Relaxed structures: Cmmm Ta5B6(111) on C2/m TiO(20-1)

2 cells of Ta5B6(111) on 4 of TiO(20-1), with [10-1] along [132]; the film is strained by +4.3% and −3.8% in the plane and −0.3% along its normal. The learned potential PET-MAD placed the film on the substrate, for up to three pairs of terminations. DFT then relaxed up to 6 Å on each side of the interface, with the rest of the substrate held and the rest of the film rigid, and the same atoms of each slab alone.

The interface (72 B, 60 O, 60 Ta and 60 Ti atoms), relaxed in r2SCAN+rVV10:
252
Lattice="6.1924 6.2722 0 -10.3206 6.2722 0 0 0 38.4" pbc="T T F"
O -0.006 0.028 6.704
O -2.068 1.86 6.714
O -4.137 4.126 6.733
O -0.009 4.126 6.733
O -6.199 6.3 6.704
O -2.07 6.3 6.704
O 2.058 6.3 6.704
O -8.26 8.132 6.714
O -4.132 8.132 6.714
O -0.004 8.132 6.714
O -6.201 10.398 6.733
O -2.073 10.398 6.733
Ti -0.006 2.164 6.845
Ti -8.261 6.035 6.809
Ti -4.133 6.036 6.809
Ti -0.005 6.035 6.809
Ti 4.124 6.035 6.809
Ti -6.199 8.437 6.845
Ti -2.07 8.437 6.845
Ti 2.058 8.437 6.845
Ti -2.068 2.054 8.773
Ti -4.131 4.051 8.777
Ti -0.002 4.051 8.777
O -8.259 6.194 8.778
Ti -6.196 6.241 8.79
O -4.131 6.194 8.778
Ti -2.068 6.241 8.79
O -0.003 6.194 8.778
Ti 2.061 6.241 8.79
O 4.125 6.194 8.778
Ti -8.261 8.326 8.773
Ti -4.133 8.326 8.773
Ti -0.004 8.326 8.773
Ti -6.195 10.323 8.777
Ti -2.067 10.323 8.777
Ti -4.132 12.513 8.79
O -6.196 4.139 8.864
O -2.067 4.139 8.864
O 2.061 4.139 8.864
O -4.131 10.411 8.864
Ti -0.003 1.941 10.739
Ti -6.195 8.213 10.739
Ti -2.067 8.213 10.739
Ti 2.061 8.213 10.739
O -2.067 2.069 10.854
O -4.128 4.072 10.861
O 0 4.072 10.861
O -6.199 6.206 10.862
O -2.071 6.206 10.862
O 2.058 6.206 10.862
O -8.259 8.341 10.854
O -4.131 8.341 10.854
O -0.003 8.341 10.854
O -6.192 10.344 10.861
O -2.064 10.344 10.861
O -4.135 12.478 10.862
Ti -6.192 4.197 10.971
Ti -2.064 4.197 10.971
Ti 2.064 4.197 10.971
Ti -4.128 10.469 10.971
O -0.011 2.037 12.832
O -6.185 8.287 12.836
O -2.07 8.286 12.85
Ti -2.064 2.171 12.924
Ti -4.124 4.145 12.941
Ti -0.019 4.157 12.884
O -8.247 6.23 12.921
Ti -6.189 6.154 12.878
Ti -2.056 6.176 12.904
Ti 2.07 6.224 12.866
O 4.138 6.281 12.923
Ti -8.256 8.345 12.866
O 2.067 8.327 12.854
Ti -0.003 8.396 12.946
Ti -6.16 10.421 12.881
Ti -2.085 10.381 12.92
Ti -4.134 12.458 12.87
O -4.117 6.237 13.005
O -0.001 6.278 13.013
Ti -4.132 8.365 12.951
Ti 2.068 4.112 14.673
O 2.005 2.087 14.838
Ti -6.195 3.985 14.833
Ti -2.02 4.088 14.919
O 0.034 4.339 14.905
O 4.184 4.27 14.892
O -6.254 6.126 14.938
Ti -4.095 10.257 14.884
O -2.076 2.159 15.017
O -2.076 6.19 15.015
O 2.12 6.192 14.986
Ti -8.347 6.339 14.998
Ti 4.123 6.498 15.018
O 0.004 8.311 15.037
O -2.076 10.518 15.002
O -4.157 12.479 14.962
O -4.134 4.304 15.077
Ti -4.186 6.393 15.111
O -4.182 8.324 15.063
Ti 0.042 6.372 15.186
O 2.289 4.178 16.62
Ti 1.898 2.297 16.794
O -6.228 4.048 16.871
O -2.04 4.293 17.002
Ti -6.513 6.195 16.963
Ti 5.666 6.476 17.038
O -6.402 8.198 17.008
Ti -5.942 10.17 17.017
O -3.957 10.834 16.978
O -0.002 2.147 17.147
Ti 2.302 6.138 17.145
Ti -2.109 6.368 17.086
O 2.153 8.189 17.219
Ti -2.131 2.281 17.338
Ti 0.124 8.029 17.304
Ti -4.266 4.32 17.407
O -2.411 8.365 17.401
Ti -1.978 10.368 17.42
Ti -4.369 7.669 17.609
Ti -0.462 4.678 18.341
B -8.02 6.168 18.825
Ta -6.969 8.318 19.127
B -4.948 9.357 19.084
Ta -3.894 11.401 19.116
Ta 0.497 1.863 19.238
B 4.645 7.066 19.203
B 1.625 3.928 19.326
Ta 3.685 4.959 19.348
B -0.934 6.788 19.459
B -4.125 3.718 19.668
Ta -2.706 8.664 19.707
Ta -5.838 5.614 19.816
Ta -3.075 5.798 19.76
Ta 0.019 9.006 19.836
B -1.715 10.815 19.819
B -4.836 7.739 19.932
B 3.301 7.046 20.334
B 0.26 3.858 20.44
B 2.093 8.365 20.544
Ta -1.923 2.975 20.562
B -0.994 5.217 20.56
Ta 1.184 6.112 20.552
Ta -8.3 6.589 21.215
B -6.203 7.598 21.196
B -3.087 10.713 21.169
Ta -5.196 9.757 21.306
B 0.226 2.324 21.528
Ta 2.303 3.315 21.483
Ta 5.402 6.482 21.46
B 3.334 5.471 21.552
B -2.286 5.074 21.866
Ta -1.27 7.199 21.903
B 0.82 8.209 21.875
Ta -4.371 4.09 21.973
Ta -4.078 7.037 22.099
Ta -0.99 10.157 22.096
B -6.164 6.015 22.173
B -3.066 9.161 22.18
B -1.078 2.195 22.712
B 2.017 5.335 22.716
Ta -0.15 4.427 22.8
Ta 2.95 7.568 22.813
B -2.324 3.537 22.892
B 0.778 6.674 22.882
B -7.533 5.933 23.413
B -4.423 9.062 23.43
Ta -6.525 8.068 23.506
Ta -3.425 11.216 23.497
Ta 0.994 1.637 23.689
Ta 4.092 4.776 23.697
B 2.013 3.779 23.774
B 5.115 6.911 23.767
B -3.631 3.397 24.125
B -0.538 6.537 24.104
Ta -2.61 5.528 24.185
Ta 0.476 8.661 24.19
Ta -5.417 5.343 24.368
B -4.406 7.478 24.446
Ta -2.321 8.479 24.368
B -1.31 10.614 24.446
B 0.703 3.632 24.966
B 3.799 6.768 24.966
Ta -1.471 2.742 25.058
B -0.55 4.984 25.148
Ta 1.625 5.878 25.058
B 2.547 8.12 25.148
Ta -7.845 6.41 25.746
B -5.76 7.411 25.669
Ta -4.749 9.546 25.746
B -2.663 10.547 25.669
Ta 2.773 3.093 25.928
Ta 5.869 6.23 25.928
B 0.702 2.079 26
B 3.799 5.215 26
Ta -3.941 3.85 26.437
B -1.87 4.866 26.365
Ta -0.845 6.986 26.437
B 1.226 8.002 26.365
Ta -3.642 6.808 26.619
Ta -0.546 9.944 26.619
B -5.737 5.816 26.69
B -2.64 8.952 26.69
B -0.614 1.962 27.195
B 2.482 5.098 27.195
Ta 0.306 4.206 27.287
Ta 3.402 7.342 27.287
B -1.874 3.309 27.374
B 1.223 6.445 27.374
B -7.085 5.714 27.933
B -3.989 8.85 27.933
Ta -6.072 7.848 28.01
Ta -2.976 10.984 28.01
B -0.615 0.41 28.249
B 2.481 3.546 28.249
Ta -8.863 7.686 28.192
Ta -5.767 10.822 28.192
B -3.197 3.184 28.607
B -0.101 6.32 28.607
Ta -2.18 5.307 28.684
Ta 0.916 8.443 28.684
Ta -4.968 5.109 28.831
Ta -1.872 8.245 28.831
B -3.969 7.254 28.952
B -0.873 10.39 28.952
B 1.148 3.416 29.423
B 4.244 6.552 29.423
Ta -1.021 2.532 29.466
Ta 2.075 5.668 29.466
B -0.12 4.765 29.608
B 2.976 7.901 29.608
Ta -7.388 6.152 30.23
Ta -4.292 9.289 30.23
B -5.322 7.159 30.305
B -2.226 10.295 30.305
Ta -7.111 9.181 30.39
Ta -4.015 12.317 30.39
B 1.224 1.814 30.685
B 4.321 4.95 30.685
Ta -3.513 3.621 30.878
Ta -0.417 6.757 30.878
B -1.458 4.659 31.019
B 1.638 7.795 31.019
B -5.251 5.487 31.111
Ta -3.209 6.568 31.055
B -2.154 8.623 31.111
Ta -0.113 9.704 31.055
B -0.238 1.809 31.604
Ta 0.735 4.014 31.601
B 2.858 4.945 31.604
Ta 3.831 7.15 31.601
B -1.42 3.032 31.767
B 1.676 6.168 31.767

The strained slab of Cmmm Ta5B6(111) alone (72 B and 60 Ta atoms), relaxed in r2SCAN+rVV10:
132
Lattice="6.1924 6.2722 0 -10.3206 6.2722 0 0 0 25.92" pbc="T T F"
B -7.93 6.199 6.568
Ta -6.909 8.245 6.638
B -4.834 9.335 6.568
Ta -3.812 11.381 6.638
Ta 0.652 1.731 6.842
B 1.728 3.841 6.836
Ta 3.748 4.867 6.842
B 4.824 6.977 6.836
B -4.049 3.646 7.232
B -0.952 6.782 7.232
Ta -3.04 5.717 7.311
B -4.776 7.667 7.317
Ta 0.056 8.854 7.311
B -1.68 10.803 7.317
Ta -5.812 5.552 7.493
Ta -2.716 8.688 7.493
B 0.272 3.821 7.789
B 3.369 6.957 7.789
B -0.953 5.151 8.007
B 2.144 8.287 8.007
Ta -1.872 2.911 8.114
Ta 1.224 6.047 8.114
B -6.162 7.582 8.751
B -3.066 10.718 8.751
Ta -8.248 6.577 8.863
Ta -5.152 9.714 8.863
Ta 2.386 3.24 9.024
Ta 5.482 6.376 9.024
B 0.305 2.249 9.07
B 3.401 5.385 9.07
B -2.251 5.032 9.4
B 0.845 8.168 9.4
Ta -4.347 4.026 9.521
Ta -1.251 7.162 9.521
Ta -4.051 6.972 9.673
Ta -0.955 10.108 9.673
B -6.128 5.974 9.771
B -3.032 9.11 9.771
B -1.03 2.125 10.25
Ta -0.106 4.358 10.347
B 2.067 5.261 10.25
Ta 2.99 7.494 10.347
B -2.278 3.468 10.423
B 0.818 6.604 10.423
B -7.486 5.877 10.998
B -4.39 9.013 10.998
Ta -6.483 8.019 11.077
Ta -3.387 11.155 11.077
Ta 1.037 1.579 11.261
B 2.059 3.714 11.326
Ta 4.133 4.715 11.261
B 5.155 6.85 11.326
B -3.587 3.334 11.673
B -0.491 6.47 11.673
Ta -2.574 5.462 11.75
Ta 0.522 8.598 11.75
Ta -5.375 5.281 11.932
Ta -2.278 8.417 11.932
B -4.364 7.416 12.01
B -1.268 10.552 12.01
B 0.746 3.57 12.531
B 3.842 6.706 12.531
Ta -1.429 2.679 12.623
Ta 1.667 5.816 12.623
B -0.507 4.921 12.712
B 2.589 8.058 12.712
B -5.717 7.349 13.233
B -2.621 10.485 13.233
Ta -7.803 6.348 13.311
Ta -4.706 9.484 13.311
Ta 2.815 3.031 13.493
Ta 5.912 6.167 13.493
B 0.745 2.017 13.564
B 3.841 5.153 13.564
B -1.828 4.804 13.93
B 1.268 7.94 13.93
Ta -3.899 3.788 14.001
Ta -0.802 6.924 14.001
Ta -3.6 6.745 14.184
Ta -0.503 9.882 14.184
B -5.694 5.753 14.255
B -2.598 8.89 14.255
B -0.572 1.9 14.759
B 2.524 5.036 14.759
B -1.831 3.247 14.938
Ta 0.348 4.144 14.852
B 1.265 6.383 14.938
Ta 3.444 7.28 14.852
B -7.043 5.652 15.497
B -3.947 8.788 15.497
Ta -6.03 7.786 15.574
Ta -2.934 10.922 15.574
B -0.573 0.348 15.814
B 2.523 3.484 15.814
Ta -8.821 7.624 15.757
Ta -5.724 10.76 15.757
B -3.155 3.122 16.171
Ta -2.138 5.245 16.248
B -0.059 6.258 16.171
Ta 0.958 8.381 16.248
Ta -4.926 5.047 16.396
Ta -1.83 8.183 16.396
B -3.927 7.192 16.517
B -0.831 10.328 16.517
Ta -0.979 2.47 17.03
B 1.19 3.353 16.987
Ta 2.117 5.606 17.03
B 4.286 6.489 16.987
B -0.078 4.702 17.173
B 3.018 7.838 17.173
Ta -7.346 6.09 17.795
Ta -4.25 9.226 17.795
B -5.28 7.096 17.87
B -2.184 10.233 17.87
Ta -7.069 9.119 17.955
Ta -3.973 12.255 17.955
B 1.267 1.751 18.25
B 4.363 4.888 18.25
Ta -3.47 3.559 18.442
Ta -0.374 6.695 18.442
B -1.416 4.597 18.584
Ta -3.166 6.506 18.62
B 1.68 7.733 18.584
Ta -0.07 9.642 18.62
B -5.208 5.425 18.675
B -2.112 8.561 18.675
B -0.196 1.746 19.169
Ta 0.777 3.951 19.166
B 2.9 4.882 19.169
Ta 3.873 7.088 19.166
B -1.378 2.97 19.332
B 1.719 6.106 19.332

The interface (72 B, 60 O, 60 Ta and 60 Ti atoms), relaxed in r2SCAN+rVV10:
252
Lattice="6.1924 6.2722 0 -10.3206 6.2722 0 0 0 38.4" pbc="T T F"
O -0.006 0.028 6.651
O -2.068 1.86 6.662
O -4.137 4.126 6.681
O -0.009 4.126 6.681
O -6.199 6.3 6.651
O -2.07 6.3 6.651
O 2.058 6.3 6.651
O -8.26 8.132 6.662
O -4.132 8.132 6.662
O -0.004 8.132 6.662
O -6.201 10.398 6.681
O -2.073 10.398 6.681
Ti -0.006 2.164 6.792
Ti -8.261 6.035 6.756
Ti -4.133 6.036 6.756
Ti -0.005 6.035 6.756
Ti 4.124 6.035 6.756
Ti -6.199 8.437 6.792
Ti -2.07 8.437 6.792
Ti 2.058 8.437 6.792
Ti -2.068 2.054 8.72
Ti -4.131 4.051 8.724
Ti -0.002 4.051 8.724
O -8.259 6.194 8.726
Ti -6.196 6.241 8.737
O -4.131 6.194 8.726
Ti -2.068 6.241 8.737
O -0.003 6.194 8.726
Ti 2.061 6.241 8.737
O 4.125 6.194 8.726
Ti -8.261 8.326 8.72
Ti -4.133 8.326 8.72
Ti -0.004 8.326 8.72
Ti -6.195 10.323 8.724
Ti -2.067 10.323 8.724
Ti -4.132 12.513 8.737
O -6.196 4.139 8.811
O -2.067 4.139 8.811
O 2.061 4.139 8.811
O -4.131 10.411 8.811
Ti -0.003 1.941 10.687
Ti -6.195 8.213 10.687
Ti -2.067 8.213 10.687
Ti 2.061 8.213 10.687
O -2.067 2.069 10.801
O -4.128 4.072 10.808
O 0 4.072 10.808
O -6.199 6.206 10.809
O -2.071 6.206 10.809
O 2.058 6.206 10.809
O -8.259 8.341 10.801
O -4.131 8.341 10.801
O -0.003 8.341 10.801
O -6.192 10.344 10.808
O -2.064 10.344 10.808
O -4.135 12.478 10.809
Ti -6.192 4.197 10.918
Ti -2.064 4.197 10.918
Ti 2.064 4.197 10.918
Ti -4.128 10.469 10.918
O 0.004 2.04 12.799
Ti -4.129 4.166 12.821
Ti -6.221 6.225 12.826
Ti -2.071 6.182 12.835
O -6.193 8.324 12.793
O -2.087 8.302 12.784
Ti -0.014 8.347 12.832
O 2.067 8.305 12.792
Ti -6.17 10.42 12.835
Ti -2.113 10.418 12.844
Ti -2.055 2.113 12.881
Ti 2.068 2.129 12.888
Ti 0.01 4.13 12.868
O 0.015 6.247 12.921
Ti 2.08 6.184 12.851
O -4.136 6.278 12.877
O 4.135 6.26 12.883
Ti -4.137 8.433 12.87
Ti -4.124 12.482 12.872
O -8.271 6.275 12.976
Ti -6.286 4.1 14.632
Ti 2.158 3.972 14.811
Ti -2.02 4.087 14.777
O -4.157 4.252 14.814
O 4.157 4.324 14.836
O -0.071 8.339 14.812
O 2.1 6.144 14.947
O -2.098 6.19 14.907
Ti -4.153 10.315 14.911
O -2.107 10.621 14.878
O -2.032 2.093 14.956
O 0.052 4.298 14.965
O -6.225 6.192 14.974
Ti 0.015 6.315 15.005
Ti 4.159 6.406 14.977
Ti -4.229 6.473 14.969
O -8.294 8.317 14.963
O -4.209 8.393 14.957
Ti -8.31 6.437 15.127
O -4.152 12.44 15.096
O -6.217 4.183 16.592
Ti -4.06 3.904 16.834
O 2.448 4.167 16.82
O -2.034 4.306 16.81
O 1.86 8.178 16.849
Ti -0.207 8.553 16.792
Ti -2.641 6.363 16.936
Ti -2.138 2.132 17.023
Ti 2.239 6.197 17.041
O -2.174 8.418 17.125
O -4.285 10.427 17.055
Ti -5.985 6.085 17.218
Ti 5.862 6.144 17.323
Ti -4.277 8.406 17.449
O -0.044 1.883 17.525
O -6.266 8.058 17.506
Ti 0.76 3.746 17.629
Ti -6.258 10.151 18.14
Ti -2.375 10.565 18.052
Ti -8.226 7.492 18.235
B 0.333 5.902 18.686
Ta -1.778 4.867 18.911
B -2.854 2.85 19.001
Ta 1.311 8.094 18.998
B -3.601 6.821 19.096
Ta -1.521 7.839 19.14
B -0.395 9.89 19.217
Ta -4.535 4.716 19.271
B 4.578 6.088 19.439
B 1.629 3.055 19.59
Ta -0.627 2.12 19.719
B 3.399 7.46 19.679
B 0.301 4.334 19.792
Ta 2.39 5.33 19.869
B -4.993 6.854 20.187
Ta -7.017 5.757 20.339
B -1.829 9.903 20.285
Ta -3.928 8.953 20.372
Ta -3.621 11.881 20.423
B -8.754 7.714 20.538
B -5.719 10.85 20.512
Ta -6.692 8.723 20.642
B -1.012 4.192 21.038
Ta -0.031 6.332 21.108
B 2.056 7.368 21.077
Ta -3.113 3.226 21.184
Ta -2.848 6.21 21.317
B -4.927 5.187 21.444
B -1.841 8.338 21.399
Ta 0.255 9.298 21.352
B 0.213 1.31 21.804
B 3.317 4.47 21.865
Ta 4.227 6.694 21.95
Ta 1.129 3.54 21.97
B -1.041 2.656 22.067
B 2.045 5.818 22.097
B -6.29 5.122 22.574
B -3.196 8.263 22.564
Ta -2.164 10.389 22.638
Ta -5.255 7.236 22.65
Ta -8.06 7.062 22.816
Ta -4.954 10.209 22.826
B -3.928 12.312 22.843
B -7.023 9.19 22.906
B -2.351 2.518 23.3
B 0.723 5.668 23.293
Ta -1.352 4.666 23.351
Ta 1.735 7.801 23.372
Ta -4.155 4.499 23.564
B -3.148 6.646 23.63
Ta -1.066 7.635 23.551
B -0.06 9.785 23.642
B 1.97 2.779 24.12
B 5.072 5.924 24.108
Ta -0.199 1.877 24.217
Ta 2.896 5.019 24.221
B 0.712 4.126 24.309
B 3.808 7.262 24.309
B -4.498 6.553 24.83
B -1.402 9.689 24.83
Ta -6.583 5.552 24.907
Ta -3.487 8.688 24.907
Ta -6.286 8.508 25.09
Ta -3.19 11.644 25.09
B -8.357 7.493 25.161
B -5.261 10.63 25.161
B -0.609 4.008 25.527
B 2.487 7.144 25.527
Ta -2.679 2.992 25.598
Ta 0.417 6.128 25.598
Ta -2.38 5.95 25.78
Ta 0.716 9.086 25.78
B -4.466 4.948 25.858
B -1.37 8.084 25.858
B 0.644 1.102 26.379
B 3.74 4.238 26.379
Ta 1.565 3.348 26.471
Ta 4.662 6.484 26.471
B -0.609 2.454 26.56
B 2.487 5.59 26.56
B -5.814 4.859 27.06
Ta -4.803 7.001 27.129
B -2.718 7.995 27.06
Ta -1.707 10.137 27.129
Ta -7.607 6.837 27.31
Ta -4.511 9.973 27.31
B -6.588 8.964 27.39
B -3.492 12.1 27.39
B -1.933 2.316 27.797
B 1.163 5.452 27.797
Ta -0.917 4.439 27.872
Ta 2.179 7.575 27.872
Ta -3.705 4.277 28.054
B -2.693 6.414 28.121
Ta -0.608 7.413 28.054
B 0.403 9.55 28.121
B 2.409 2.557 28.61
B 5.505 5.693 28.61
Ta 0.243 1.648 28.681
Ta 3.339 4.785 28.681
B 1.137 3.898 28.811
B 4.234 7.034 28.811
B -4.065 6.342 29.302
B -0.969 9.478 29.302
Ta -6.147 5.348 29.351
Ta -3.05 8.484 29.351
Ta -5.831 8.265 29.522
Ta -2.735 11.401 29.522
B -7.918 7.247 29.629
B -4.821 10.383 29.629
Ta -2.236 2.751 30.087
Ta 0.861 5.887 30.087
B -0.174 3.773 30.215
B 2.922 6.909 30.215
Ta -1.968 5.77 30.267
Ta 1.128 8.906 30.267
B -3.987 4.701 30.558
B -0.891 7.837 30.558
Ta 2.038 3.074 30.838
Ta 5.134 6.21 30.838
B -0.176 2.151 30.969
B 2.92 5.288 30.969
B -9.263 7.181 31.056
B -6.167 10.317 31.056
B -5.478 4.753 31.509
B -2.382 7.889 31.509
Ta -4.402 6.831 31.556
Ta -1.306 9.967 31.556
Ta -7.165 6.58 31.74
Ta -4.068 9.716 31.74
B -6.13 8.669 31.813
B -3.033 11.805 31.813

The strained slab of Cmmm Ta5B6(111) alone (72 B and 60 Ta atoms), relaxed in r2SCAN+rVV10:
132
Lattice="6.1924 6.2722 0 -10.3206 6.2722 0 0 0 26.88" pbc="T T F"
B 0.262 5.953 6.95
B -2.834 2.817 6.95
Ta -1.807 4.912 7.072
Ta 1.289 8.049 7.072
Ta -4.57 4.682 7.242
B -3.505 6.799 7.243
Ta -1.474 7.818 7.242
B -0.408 9.934 7.243
B 0.309 4.289 7.625
B 3.405 7.425 7.625
B 1.538 3.049 7.786
B 4.634 6.185 7.786
Ta -0.68 2.159 7.922
Ta 2.416 5.295 7.922
B -5.05 6.932 8.023
B -1.954 10.068 8.024
Ta -6.969 5.735 8.498
B -8.782 7.69 8.503
Ta -3.873 8.871 8.498
B -5.686 10.826 8.503
Ta -6.73 8.736 8.681
Ta -3.634 11.872 8.681
B -1.054 4.223 9.151
B 2.042 7.359 9.151
Ta -3.147 3.209 9.256
Ta -0.051 6.345 9.256
Ta -2.85 6.142 9.428
Ta 0.246 9.278 9.428
B -4.906 5.092 9.51
B -1.81 8.228 9.51
B 0.216 1.302 9.95
B 3.312 4.438 9.95
Ta 1.107 3.537 10.101
Ta 4.204 6.673 10.101
B -1.063 2.64 10.155
B 2.034 5.776 10.155
B -6.284 5.068 10.656
Ta -5.265 7.193 10.718
B -3.188 8.204 10.656
Ta -2.169 10.329 10.718
Ta -8.063 7.031 10.908
Ta -4.967 10.168 10.908
B -7.04 9.161 10.981
B -3.944 12.297 10.981
B -2.381 2.501 11.394
B 0.715 5.637 11.394
Ta -1.375 4.633 11.465
Ta 1.722 7.769 11.465
Ta -4.172 4.451 11.649
Ta -1.076 7.588 11.649
B -3.165 6.597 11.728
B -0.068 9.733 11.728
B 1.962 2.753 12.216
B 5.058 5.889 12.216
Ta -0.218 1.848 12.322
Ta 2.878 4.984 12.322
B 0.699 4.09 12.403
B 3.795 7.226 12.403
B -4.511 6.517 12.925
B -1.415 9.653 12.925
Ta -6.597 5.516 13.002
Ta -3.501 8.652 13.002
Ta -6.299 8.472 13.184
Ta -3.203 11.608 13.184
B -8.37 7.458 13.256
B -5.274 10.594 13.256
B -0.622 3.972 13.621
B 2.474 7.108 13.621
Ta -2.693 2.957 13.693
Ta 0.403 6.093 13.693
Ta -2.394 5.914 13.875
Ta 0.702 9.05 13.875
B -4.479 4.912 13.953
B -1.383 8.048 13.953
B 0.63 1.066 14.474
B 3.727 4.202 14.474
Ta 1.552 3.312 14.566
Ta 4.648 6.448 14.566
B -0.623 2.418 14.655
B 2.474 5.554 14.655
B -5.828 4.823 15.154
Ta -4.817 6.965 15.224
B -2.732 7.959 15.154
Ta -1.721 10.101 15.224
Ta -7.621 6.801 15.404
Ta -4.525 9.937 15.404
B -6.602 8.928 15.485
B -3.506 12.064 15.485
B -1.947 2.28 15.891
B 1.149 5.416 15.891
Ta -0.93 4.403 15.967
Ta 2.166 7.539 15.967
Ta -3.718 4.241 16.149
Ta -0.622 7.377 16.149
B -2.707 6.379 16.215
B 0.389 9.515 16.215
B 2.395 2.521 16.705
B 5.491 5.657 16.705
Ta 0.23 1.613 16.776
Ta 3.326 4.749 16.776
B 1.124 3.862 16.905
B 4.22 6.998 16.905
Ta -6.16 5.312 17.445
B -4.079 6.306 17.396
Ta -3.064 8.448 17.445
B -0.982 9.443 17.396
Ta -5.845 8.229 17.617
Ta -2.749 11.365 17.617
B -7.931 7.211 17.724
B -4.835 10.347 17.724
Ta -2.249 2.715 18.182
Ta 0.847 5.851 18.182
B -0.188 3.737 18.31
B 2.908 6.873 18.31
Ta -1.982 5.735 18.362
Ta 1.114 8.871 18.362
B -4 4.665 18.653
B -0.904 7.802 18.653
Ta 2.024 3.038 18.932
Ta 5.12 6.174 18.932
B -0.19 2.116 19.064
B 2.907 5.252 19.064
B -9.277 7.146 19.151
B -6.181 10.282 19.151
B -5.492 4.717 19.604
B -2.396 7.853 19.604
Ta -4.416 6.795 19.65
Ta -1.32 9.931 19.65
Ta -7.178 6.544 19.835
Ta -4.082 9.68 19.835
B -6.143 8.633 19.908
B -3.047 11.769 19.908
